Relaxed structures: I41/amd Mo2N(100) on Im-3m Mo(111)

1 cell of Mo2N(100) on 2 of Mo(111), with [010] along [10-1]; the film is strained by +4.7% and −2.5% in the plane and +0.1% along its normal. The learned potential PET-MAD placed the film on the substrate, for up to three pairs of terminations. DFT then relaxed up to 6 Å on each side of the interface, with the rest of the substrate held and the rest of the film rigid, and the same atoms of each slab alone.

The interface (50 Mo and 12 N atoms), relaxed in r2SCAN+rVV10:
62
Lattice="4.4531 0 0 0 7.713 0 0 0 38.4" pbc="T T F"
Mo 2.232 3.851 7.63
Mo 0.005 7.707 7.63
Mo 2.231 1.283 8.349
Mo 0.004 5.139 8.349
Mo 0.003 2.567 9.074
Mo 2.23 6.424 9.074
Mo 2.229 3.853 10.068
Mo 0.003 7.71 10.068
Mo 2.229 1.284 10.964
Mo 0.002 5.141 10.964
Mo 0.001 2.57 11.856
Mo 2.228 6.426 11.856
Mo 0 0 12.811
Mo 2.227 3.857 12.811
Mo 2.228 1.261 13.684
Mo 0.001 5.139 13.699
Mo 0.001 2.569 14.544
Mo 2.227 6.4 14.645
Mo 2.227 3.872 15.453
Mo 0.002 7.665 15.468
Mo 2.231 1.22 16.355
Mo 0.001 5.124 16.491
Mo 4.451 2.568 17.137
Mo 2.233 6.384 17.511
Mo 0.009 0.157 18.074
Mo 2.223 3.571 18.091
Mo 2.258 0.638 19.947
N 0.03 0.686 20.043
N 2.242 2.73 20.001
Mo 0.007 2.781 19.981
Mo 0.026 6.259 20.061
Mo 2.256 4.885 20.179
Mo 0.012 0.94 22.113
Mo 2.239 2.524 22.109
N 0.046 6.599 22.139
Mo 0.022 4.476 22.214
N 2.241 4.588 22.22
Mo 2.244 6.73 22.189
Mo 2.251 0.624 24.297
N 0.02 0.786 24.255
N 2.242 2.685 24.251
Mo 0.027 2.845 24.302
Mo 2.253 4.739 24.304
Mo 0.028 6.443 24.287
Mo 0.032 0.911 26.378
Mo 2.252 2.551 26.375
Mo 0.022 4.491 26.369
N 2.225 4.62 26.45
N 0.018 6.557 26.448
Mo 2.257 6.687 26.367
Mo 2.25 0.517 28.444
Mo 0.024 2.943 28.446
N 0.024 0.817 28.492
N 2.248 2.642 28.491
Mo 2.247 4.73 28.608
Mo 0.02 6.44 28.612
Mo 0.023 0.964 30.458
Mo 2.252 2.494 30.459
Mo 0.023 4.631 30.565
Mo 2.249 6.536 30.562
N 2.249 4.447 30.837
N 0.025 6.717 30.836

The strained slab of I41/amd Mo2N(100) alone (24 Mo and 12 N atoms), relaxed in r2SCAN+rVV10:
36
Lattice="4.4531 0 0 0 7.713 0 0 0 25.6" pbc="T T F"
N 0.05 0.648 7.359
N 2.278 2.821 7.36
Mo 2.28 0.755 7.609
Mo 0.053 2.714 7.609
Mo 2.28 4.815 7.631
Mo 0.055 6.368 7.63
Mo 0.047 0.902 9.605
Mo 2.277 2.567 9.604
N 2.272 4.627 9.616
N 0.069 6.555 9.615
Mo 0.05 4.429 9.65
Mo 2.28 6.752 9.651
N 0.041 0.78 11.717
N 2.277 2.689 11.717
Mo 2.286 0.621 11.781
Mo 0.056 2.848 11.783
Mo 2.285 4.746 11.774
Mo 0.056 6.436 11.774
Mo 0.063 0.914 13.846
Mo 2.283 2.555 13.844
Mo 0.053 4.495 13.838
Mo 2.288 6.69 13.835
N 2.256 4.623 13.919
N 0.049 6.56 13.917
Mo 2.281 0.52 15.913
Mo 0.055 2.947 15.915
N 0.055 0.821 15.96
N 2.279 2.645 15.96
Mo 2.278 4.733 16.077
Mo 0.051 6.444 16.081
Mo 0.054 0.967 17.927
Mo 2.283 2.497 17.928
Mo 0.054 4.635 18.034
Mo 2.28 6.539 18.031
N 2.28 4.451 18.305
N 0.056 6.72 18.305
